Relaxed structures: AsSe2

In AsSe2, a fraction x of the As atoms was replaced by Sb. Every composition used one cell of 12 atoms with 4 of these sites, and the atoms and the lattice relaxed.

AsSe2 (C2/m), relaxed in r2SCAN+D3(BJ) (VASP):
{"group": "C2/m", "cell": {"a": 15.681, "b": 3.849, "c": 12.017, "beta": 125.16}, "sites": [["As", "4i", 0.129, 0, 0.4368], ["As", "4i", 0.1842, 0, 0.0606], ["Se", "4i", 0.0334, 0.5, 0.9335], ["Se", "4i", 0.0916, 0.5, 0.5619], ["Se", "4i", 0.167, 0, 0.8494], ["Se", "4i", 0.2026, 0.5, 0.3501]]}

AsSe2 (C2/m), relaxed in rev-vdW-DF2 (VASP):
{"group": "C2/m", "cell": {"a": 15.875, "b": 3.87, "c": 11.934, "beta": 126.53}, "sites": [["As", "4i", 0.1262, 0, 0.4289], ["As", "4i", 0.1888, 0, 0.0675], ["Se", "4i", 0.035, 0.5, 0.9338], ["Se", "4i", 0.0933, 0.5, 0.5604], ["Se", "4i", 0.1614, 0, 0.8433], ["Se", "4i", 0.2013, 0.5, 0.345]]}

SbAs3Se8 (Cm), relaxed in rev-vdW-DF2 (VASP):
{"group": "Cm", "cell": {"a": 16.038, "b": 3.919, "c": 11.914, "beta": 126.05}, "sites": [["As", "2a", 0.1269, 0, 0.4275], ["As", "2a", 0.1889, 0, 0.0655], ["As", "2a", 0.3117, 0.5, 0.9312], ["Sb", "2a", 0.3843, 0.5, 0.5882], ["Se", "2a", 0.0357, 0.5, 0.9347], ["Se", "2a", 0.0907, 0.5, 0.5546], ["Se", "2a", 0.1645, 0, 0.8429], ["Se", "2a", 0.2014, 0.5, 0.3459], ["Se", "2a", 0.291, 0, 0.6592], ["Se", "2a", 0.3355, 0.5, 0.1535], ["Se", "2a", 0.407, 0, 0.4335], ["Se", "2a", 0.4623, 0, 0.0632]]}

SbAsSe4 (Cm), relaxed in rev-vdW-DF2 (VASP):
{"group": "Cm", "cell": {"a": 16.186, "b": 3.974, "c": 11.944, "beta": 125.83}, "sites": [["As", "2a", 0.3154, 0.5, 0.9357], ["As", "2a", 0.3681, 0.5, 0.5722], ["Sb", "2a", 0.1125, 0, 0.4117], ["Sb", "2a", 0.1915, 0, 0.081], ["Se", "2a", 0.0333, 0.5, 0.9266], ["Se", "2a", 0.0869, 0.5, 0.5614], ["Se", "2a", 0.1732, 0, 0.8465], ["Se", "2a", 0.206, 0.5, 0.3419], ["Se", "2a", 0.294, 0, 0.6519], ["Se", "2a", 0.3471, 0.5, 0.1626], ["Se", "2a", 0.4057, 0, 0.4466], ["Se", "2a", 0.4662, 0, 0.0618]]}

Sb3AsSe8 (Cm), relaxed in rev-vdW-DF2 (VASP):
{"group": "Cm", "cell": {"a": 16.358, "b": 4.02, "c": 11.943, "beta": 126.19}, "sites": [["As", "2a", 0.1887, 0, 0.0686], ["Sb", "2a", 0.118, 0, 0.4071], ["Sb", "2a", 0.3078, 0.5, 0.9181], ["Sb", "2a", 0.3865, 0.5, 0.5938], ["Se", "2a", 0.0392, 0.5, 0.9421], ["Se", "2a", 0.0917, 0.5, 0.5572], ["Se", "2a", 0.1553, 0, 0.84], ["Se", "2a", 0.2111, 0.5, 0.3438], ["Se", "2a", 0.2928, 0, 0.658], ["Se", "2a", 0.3296, 0.5, 0.1559], ["Se", "2a", 0.4123, 0, 0.4452], ["Se", "2a", 0.467, 0, 0.0701]]}

SbSe2 (C2/m), relaxed in r2SCAN+D3(BJ) (VASP):
{"group": "C2/m", "cell": {"a": 16.302, "b": 4.057, "c": 12.17, "beta": 125.51}, "sites": [["Sb", "4i", 0.1187, 0, 0.4157], ["Sb", "4i", 0.1884, 0, 0.0767], ["Se", "4i", 0.0331, 0.5, 0.9352], ["Se", "4i", 0.0882, 0.5, 0.5555], ["Se", "4i", 0.163, 0, 0.8452], ["Se", "4i", 0.2083, 0.5, 0.3488]]}

SbSe2 (C2/m), relaxed in rev-vdW-DF2 (VASP):
{"group": "C2/m", "cell": {"a": 16.494, "b": 4.076, "c": 12.02, "beta": 126.75}, "sites": [["Sb", "4i", 0.1151, 0, 0.4048], ["Sb", "4i", 0.1931, 0, 0.0844], ["Se", "4i", 0.0345, 0.5, 0.9351], ["Se", "4i", 0.089, 0.5, 0.5518], ["Se", "4i", 0.1578, 0, 0.8383], ["Se", "4i", 0.2089, 0.5, 0.3443]]}
